Relaxed structures: Fm-3m Pt(111) on P-1 In4Sn3O12(001)

12 cells of Pt(111) on 2 of In4Sn3O12(001), with [01-1] along [110]; the film is strained by −1.4% and −3.7% in the plane and +3.6% along its normal. The learned potential PET-MAD placed the film on the substrate, for up to three pairs of terminations. DFT then relaxed up to 6 Å on each side of the interface, with the rest of the substrate held and the rest of the film rigid, and the same atoms of each slab alone.

The strained slab of Fm-3m Pt(111) alone (Pt72), relaxed in r2SCAN+rVV10:
72
Lattice="5.1666 6.1835 0 -7.1886 6.1835 0 0 0 25.6" pbc="T T F"
Pt -0.187 2.049 6.914
Pt -2.845 2.564 6.915
Pt 1.536 4.11 6.914
Pt -1.123 4.625 6.915
Pt -3.781 5.141 6.914
Pt -6.439 5.656 6.914
Pt 3.258 6.171 6.915
Pt 0.599 6.686 6.915
Pt -2.059 7.202 6.915
Pt -4.717 7.717 6.914
Pt -0.337 9.263 6.915
Pt -2.995 9.778 6.915
Pt -0.764 0.786 9.298
Pt 0.958 2.847 9.298
Pt -1.7 3.363 9.298
Pt -4.359 3.878 9.298
Pt 2.68 4.909 9.299
Pt 0.022 5.424 9.299
Pt -2.636 5.939 9.298
Pt -5.295 6.454 9.298
Pt 1.744 7.485 9.299
Pt -0.914 8 9.299
Pt -3.572 8.515 9.299
Pt -1.85 10.577 9.299
Pt 0.174 1.754 11.646
Pt -2.484 2.27 11.646
Pt 1.896 3.816 11.646
Pt -0.762 4.331 11.646
Pt -3.42 4.846 11.646
Pt -6.079 5.362 11.646
Pt 3.618 5.877 11.646
Pt 0.96 6.392 11.646
Pt -1.698 6.907 11.646
Pt -4.356 7.423 11.646
Pt 0.024 8.969 11.646
Pt -2.634 9.484 11.646
Pt -0.533 0.59 14.015
Pt 1.19 2.651 14.015
Pt -1.469 3.167 14.015
Pt -4.127 3.682 14.015
Pt 2.912 4.713 14.015
Pt 0.254 5.228 14.015
Pt -2.405 5.743 14.015
Pt -5.063 6.258 14.015
Pt 1.976 7.289 14.015
Pt -0.682 7.804 14.015
Pt -3.341 8.319 14.015
Pt -1.619 10.381 14.015
Pt 0.922 1.107 16.352
Pt -1.736 1.623 16.352
Pt 2.645 3.169 16.352
Pt -0.014 3.684 16.352
Pt -2.672 4.199 16.352
Pt -5.33 4.714 16.352
Pt 4.367 5.23 16.352
Pt 1.709 5.745 16.352
Pt -0.95 6.26 16.352
Pt -3.608 6.776 16.352
Pt 0.773 8.321 16.352
Pt -1.886 8.837 16.352
Pt -0.281 2.136 18.731
Pt -2.939 2.651 18.731
Pt 1.441 4.197 18.731
Pt -1.217 4.712 18.731
Pt -3.875 5.228 18.731
Pt -6.534 5.743 18.731
Pt 3.163 6.258 18.731
Pt 0.505 6.774 18.731
Pt -2.153 7.289 18.731
Pt -4.811 7.804 18.731
Pt -0.431 9.35 18.731
Pt -3.089 9.865 18.731

The interface (In32O96Pt72Sn24), relaxed in r2SCAN+rVV10:
224
Lattice="5.1666 6.1835 0 -7.1886 6.1835 0 0 0 50.4" pbc="T T F"
O -1.73 5.146 6.714
O -2.741 11.33 6.714
O -5.382 6.696 6.969
O 0.795 6.696 6.969
In -3.459 5.996 7.101
In 2.718 5.996 7.101
O -2.271 2.102 7.515
O -3.282 8.286 7.515
Sn 1.921 2.302 7.89
Sn 0.911 8.485 7.89
O -4.709 4.237 8.04
O 1.469 4.237 8.04
In -0.516 5.463 8.331
In -1.526 11.647 8.331
O 0.368 1.51 8.91
O -0.643 7.693 8.91
O -2.88 6.157 9.184
O 3.297 6.157 9.184
Sn -1.524 1.959 9.429
Sn -2.535 8.143 9.429
O -1.188 3.924 9.783
O -2.199 10.108 9.783
O -4.518 8.646 9.89
O 1.659 8.647 9.89
In -3.836 4.613 10.184
In 2.342 4.613 10.184
O -5.666 5.729 10.4
O 0.511 5.729 10.4
In -5.874 7.653 11.252
In 0.303 7.653 11.252
O -0.84 1.75 11.362
O -1.851 7.933 11.362
Sn -0.62 4.428 11.723
Sn -1.631 10.612 11.723
O -2.617 5.096 11.843
O 3.561 5.096 11.843
O 1.222 3.585 11.889
O 0.211 9.768 11.889
O -4.326 7.721 12.841
O 1.852 7.721 12.841
O -6.664 6.21 12.887
O -0.486 6.21 12.887
Sn -2.494 6.873 12.989
Sn 3.684 6.873 12.989
O -1.253 3.447 13.435
O -2.264 9.631 13.435
In -3.426 3.617 13.498
In 2.752 3.617 13.498
O -3.649 5.559 14.268
O 2.529 5.559 14.268
In -5.51 6.755 14.581
In 0.668 6.755 14.581
O 1.407 2.712 14.846
O 0.396 8.895 14.846
O -0.872 1.214 14.915
O -1.883 7.397 14.915
Sn -0.503 3.192 15.355
Sn -1.514 9.376 15.355
O -0.277 5.202 15.733
O -1.288 11.385 15.733
O -2.438 3.563 15.98
O -3.449 9.746 15.98
In -2.633 5.768 16.169
In 3.544 5.768 16.169
O -4.476 7.008 16.488
O 1.701 7.008 16.488
O 0.315 2.927 17.241
O -0.696 9.111 17.241
Sn -4.785 8.856 17.294
Sn 1.392 8.856 17.294
In -5.759 5.586 17.776
In 0.419 5.586 17.776
O -3.869 4.69 17.954
O 2.308 4.69 17.954
O -1.661 6.209 17.958
O 4.517 6.209 17.958
O -2.318 2.848 18.855
O -5.538 7.512 18.851
O 0.64 7.512 18.851
O -3.329 9.031 18.855
In -0.429 1.951 19.032
In -1.44 8.135 19.032
Sn -2.413 4.865 19.514
Sn 3.765 4.865 19.514
O -0.325 4.611 19.567
O -1.336 10.794 19.567
O -2.722 6.713 20.32
O 3.455 6.713 20.32
In -4.565 7.953 20.639
In 1.612 7.953 20.639
O -3.75 3.975 20.828
O 2.428 3.975 20.828
O 0.267 2.336 21.075
O -0.744 8.519 21.075
Sn 0.493 4.346 21.453
Sn -0.518 10.529 21.453
O -5.316 6.324 21.893
O 0.862 6.324 21.893
O -1.417 4.826 21.962
O -2.428 11.009 21.962
In -0.678 0.782 22.228
In -1.689 6.966 22.228
O -3.55 8.162 22.54
O 2.628 8.162 22.54
In -2.761 3.92 23.31
In -3.773 10.104 23.31
O 1.243 4.09 23.374
O 0.232 10.274 23.374
Sn -4.705 6.848 23.819
Sn 1.473 6.848 23.819
O 0.477 1.328 23.921
O -0.534 7.511 23.921
O -2.873 6 23.967
O 3.305 6 23.967
O -1.249 3.967 24.941
O 1.59 8.644 24.931
O -2.219 10.129 24.887
O -4.579 8.623 24.952
Sn 0.601 3.109 25.063
Sn -0.412 9.287 25.059
O -5.315 5.875 25.532
O 0.81 5.862 25.491
In -1.342 6.046 25.575
In 4.87 6.049 25.565
O -0.531 1.807 26.354
O -1.587 7.972 26.383
In -2.416 2.966 26.599
In -3.421 9.195 26.629
O 3.437 5.096 26.712
O 1.214 3.646 26.959
O -2.665 5.164 27.04
O 0.161 9.827 26.976
Sn 1.635 5.604 27.407
Sn -4.629 5.575 27.499
O 1.668 7.652 27.657
O -4.399 7.603 27.792
O -6.547 6.02 28.023
O -0.272 5.917 28.065
In 0.504 2.12 28.291
In -0.565 8.176 28.267
O -1.51 3.168 28.526
O -2.458 9.559 28.604
Sn -1.771 5.078 29.152
O 2.696 5.734 29.207
O -3.82 5.062 29.41
Sn -2.535 11.43 29.503
In 2.486 7.85 29.649
O 1.66 3.238 29.698
O -1.937 7.058 29.729
In -3.742 8.223 29.703
O -0.504 1.196 29.95
O 0.471 8.587 29.981
Pt -1.154 4.273 31.623
Pt -3.823 4.83 31.642
Pt 1.447 3.683 31.667
Pt -1.302 11.359 31.815
Pt -0.208 1.595 31.94
Pt -2.013 6.839 31.861
Pt -0.25 8.871 31.853
Pt 0.626 6.262 32.004
Pt -4.77 7.271 31.96
Pt -3.027 9.356 32.06
Pt 3.228 5.693 32.156
Pt 2.374 8.368 32.218
Pt 0.419 4.548 34.115
Pt -2.263 5.069 34.086
Pt 1.318 1.992 34.248
Pt -4.905 5.563 34.161
Pt -0.54 7.14 34.304
Pt -3.2 7.639 34.27
Pt -1.43 9.692 34.257
Pt -1.286 2.533 34.366
Pt 3.039 4.036 34.405
Pt 4.804 6.081 34.384
Pt 2.121 6.637 34.439
Pt 1.193 9.226 34.426
Pt 0.221 2.936 36.612
Pt -0.745 5.493 36.554
Pt -3.38 6.004 36.575
Pt -6.031 6.526 36.613
Pt -1.688 8.072 36.631
Pt -4.329 8.573 36.631
Pt -2.452 3.465 36.671
Pt 1.902 4.99 36.674
Pt 3.651 7.063 36.702
Pt 0.955 7.579 36.691
Pt 0.031 10.163 36.662
Pt -2.61 10.65 36.669
Pt -0.01 1.314 38.975
Pt 1.713 3.375 38.975
Pt -0.946 3.891 38.975
Pt -3.604 4.406 38.975
Pt 3.435 5.437 38.975
Pt 0.776 5.952 38.975
Pt -1.882 6.467 38.975
Pt -4.54 6.982 38.975
Pt 2.499 8.013 38.975
Pt -0.16 8.528 38.975
Pt -2.818 9.043 38.975
Pt -1.096 11.105 38.975
Pt 1.445 1.831 41.312
Pt -1.213 2.347 41.312
Pt 3.168 3.893 41.312
Pt 0.509 4.408 41.312
Pt -2.149 4.923 41.312
Pt -4.807 5.438 41.312
Pt 4.89 5.954 41.312
Pt 2.232 6.469 41.312
Pt -0.427 6.984 41.312
Pt -3.085 7.5 41.312
Pt 1.295 9.045 41.312
Pt -1.363 9.561 41.312
Pt 0.242 2.86 43.691
Pt -2.416 3.375 43.691
Pt 1.964 4.921 43.691
Pt -0.694 5.436 43.691
Pt -3.352 5.952 43.691
Pt -6.011 6.467 43.691
Pt 3.686 6.982 43.691
Pt 1.028 7.498 43.691
Pt -1.63 8.013 43.691
Pt -4.288 8.528 43.691
Pt 0.092 10.074 43.691
Pt -2.566 10.589 43.691

The interface (In32O96Pt72Sn24), relaxed in r2SCAN+rVV10:
224
Lattice="5.1666 6.1835 0 -7.1886 6.1835 0 0 0 51.2" pbc="T T F"
O -3.081 6.325 6.751
O 3.097 6.325 6.751
Sn -1.984 1.909 7.496
Sn -2.995 8.092 7.496
O -4.879 8.782 7.525
O 1.298 8.782 7.525
O -1.381 3.777 7.646
O -2.392 9.961 7.646
In -3.779 4.721 7.928
In 2.399 4.721 7.928
O -5.621 5.727 8.306
O 0.556 5.727 8.306
O -0.847 1.602 9.131
In -5.889 7.658 9.091
In 0.289 7.658 9.091
O -1.858 7.786 9.131
Sn -0.599 4.452 9.488
Sn -1.61 10.636 9.488
O -2.618 5.099 9.656
O 3.56 5.099 9.656
O 1.194 3.542 9.751
O 0.183 9.726 9.751
O -4.294 7.723 10.608
O 1.884 7.723 10.608
O -6.665 6.222 10.717
O -0.487 6.222 10.717
Sn -2.489 6.831 10.843
Sn 3.688 6.831 10.843
O -1.264 3.483 11.242
O -2.275 9.666 11.242
In -3.429 3.615 11.297
In 2.749 3.615 11.297
O -3.661 5.556 12.091
O 2.516 5.557 12.091
In -5.51 6.755 12.396
In 0.668 6.755 12.396
O -0.872 1.214 12.73
O 1.407 2.712 12.661
O -1.883 7.397 12.73
O 0.396 8.895 12.661
Sn -0.503 3.192 13.171
Sn -1.514 9.376 13.171
O -0.277 5.202 13.549
O -1.288 11.385 13.549
O -2.438 3.563 13.796
O -3.449 9.746 13.796
In -2.633 5.768 13.984
In 3.544 5.768 13.984
O -4.476 7.008 14.304
O 1.701 7.008 14.304
O 0.315 2.927 15.056
Sn -4.785 8.856 15.11
Sn 1.392 8.856 15.11
O -0.696 9.111 15.056
In -5.759 5.586 15.592
In 0.419 5.586 15.592
O -3.869 4.69 15.769
O 2.308 4.69 15.769
O -1.661 6.209 15.773
O 4.517 6.209 15.773
O -2.318 2.848 16.67
O -5.538 7.512 16.666
O 0.64 7.512 16.666
O -3.329 9.031 16.67
In -0.429 1.951 16.848
In -1.44 8.135 16.848
Sn -2.413 4.865 17.33
Sn 3.765 4.865 17.33
O -0.325 4.611 17.383
O -1.336 10.794 17.383
O -2.722 6.713 18.136
O 3.455 6.713 18.136
In -4.565 7.953 18.455
In 1.612 7.953 18.455
O -3.75 3.975 18.644
O 2.428 3.975 18.644
O 0.267 2.336 18.89
O -0.744 8.519 18.89
Sn 0.493 4.346 19.269
Sn -0.518 10.529 19.269
O -5.316 6.324 19.709
O 0.862 6.324 19.709
O -1.417 4.826 19.778
O -2.428 11.009 19.778
In -0.678 0.782 20.043
In -1.689 6.966 20.043
O -3.55 8.162 20.355
O 2.628 8.162 20.355
In -2.761 3.92 21.126
In -3.773 10.104 21.126
O 1.243 4.09 21.189
O 0.232 10.274 21.189
Sn -4.705 6.848 21.635
Sn 1.473 6.848 21.635
O 0.477 1.328 21.737
O -0.534 7.511 21.737
O -2.873 6 21.783
O 3.305 6 21.783
O -1.232 3.953 22.735
O -2.243 10.136 22.735
O -4.581 8.625 22.781
O 1.596 8.625 22.781
Sn 0.6 3.104 22.883
Sn -0.411 9.287 22.883
O -5.347 5.862 23.328
O 0.83 5.862 23.328
In -1.343 6.032 23.392
In 4.834 6.032 23.392
O -0.555 1.79 24.162
O -1.566 7.974 24.162
In -2.416 2.986 24.474
In -3.427 9.17 24.474
O -2.688 5.126 24.739
O 3.49 5.126 24.739
O 1.211 3.628 24.809
O 0.2 9.812 24.809
Sn 1.586 5.627 25.224
Sn -4.611 5.612 25.251
O 1.785 7.627 25.648
O -4.339 7.599 25.664
O -0.36 5.987 25.78
O -6.534 5.995 25.855
In 0.425 2.021 26.063
In -0.548 8.202 26.053
O -1.449 3.205 26.403
O -2.437 9.434 26.415
Sn -1.746 5.098 27
O -3.786 5.183 27.091
O 2.428 5.384 27.083
Sn -2.705 11.295 27.154
O -1.823 7.092 27.731
In -3.693 8.038 27.747
O -0.754 0.953 27.81
O 1.43 2.556 27.809
In 2.43 7.916 27.782
O 0.355 8.635 27.87
O -0.385 5.073 28.531
O -1.31 11.346 28.705
O -3.557 10 28.838
O -2.629 3.571 28.948
In 1.649 4.578 28.897
In -4.526 4.453 28.979
Sn 0.798 1.234 29.299
O -4.489 6.783 29.349
Sn -0.4 7.254 29.299
O 1.55 6.697 29.416
O 0.81 3.15 30.308
In -1.226 4.123 30.326
O -0.568 9.027 30.324
In -2.352 10.519 30.443
O -1.672 6.241 30.522
O -0.536 0.565 30.586
Pt 1.393 3.213 32.477
Pt -2.155 6.418 32.521
Pt -4.831 6.865 32.507
Pt -0.408 8.506 32.491
Pt -3.141 8.913 32.517
Pt -0.342 1.096 32.567
Pt -3.863 4.332 32.63
Pt 3.085 5.263 32.65
Pt 2.178 7.862 32.563
Pt 0.488 5.82 32.654
Pt -1.272 3.712 32.821
Pt -1.351 10.992 32.792
Pt -3.472 6.712 34.872
Pt -6.169 7.198 34.933
Pt 0.835 8.245 34.927
Pt -1.793 8.783 34.937
Pt -4.5 9.277 34.899
Pt -1.628 1.554 34.953
Pt -0.856 6.174 34.988
Pt 0.097 3.61 35.067
Pt -2.596 4.123 35.116
Pt -5.21 4.653 35.109
Pt 1.808 5.686 35.061
Pt -2.743 11.327 35.088
Pt -0.292 1.358 37.328
Pt -2.187 6.528 37.322
Pt -4.819 7.025 37.32
Pt 2.201 8.063 37.333
Pt -0.458 8.58 37.33
Pt -3.12 9.097 37.3
Pt 1.442 3.408 37.387
Pt -1.222 3.931 37.418
Pt -3.889 4.452 37.447
Pt 3.129 5.494 37.407
Pt 0.466 6.007 37.392
Pt -1.389 11.154 37.42
Pt 1.117 1.361 39.745
Pt -1.541 1.876 39.745
Pt 2.84 3.422 39.745
Pt 0.181 3.938 39.745
Pt -2.477 4.453 39.745
Pt -5.135 4.968 39.745
Pt 4.562 5.484 39.745
Pt 1.903 5.999 39.745
Pt -0.755 6.514 39.745
Pt -3.413 7.029 39.745
Pt 0.967 8.575 39.745
Pt -1.691 9.091 39.745
Pt -0.086 2.394 42.082
Pt -2.744 2.909 42.082
Pt 1.636 4.455 42.082
Pt -1.022 4.97 42.082
Pt -3.68 5.485 42.082
Pt -6.338 6.001 42.082
Pt 3.358 6.516 42.082
Pt 0.7 7.031 42.082
Pt -1.958 7.547 42.082
Pt -4.616 8.062 42.082
Pt -0.236 9.608 42.082
Pt -2.894 10.123 42.082
Pt -0.353 0.846 44.461
Pt 1.369 2.907 44.461
Pt -1.289 3.422 44.461
Pt -3.948 3.937 44.461
Pt 3.091 4.968 44.461
Pt 0.433 5.483 44.461
Pt -2.225 5.999 44.461
Pt -4.884 6.514 44.461
Pt 2.155 7.545 44.461
Pt -0.503 8.06 44.461
Pt -3.161 8.575 44.461
Pt -1.439 10.636 44.461
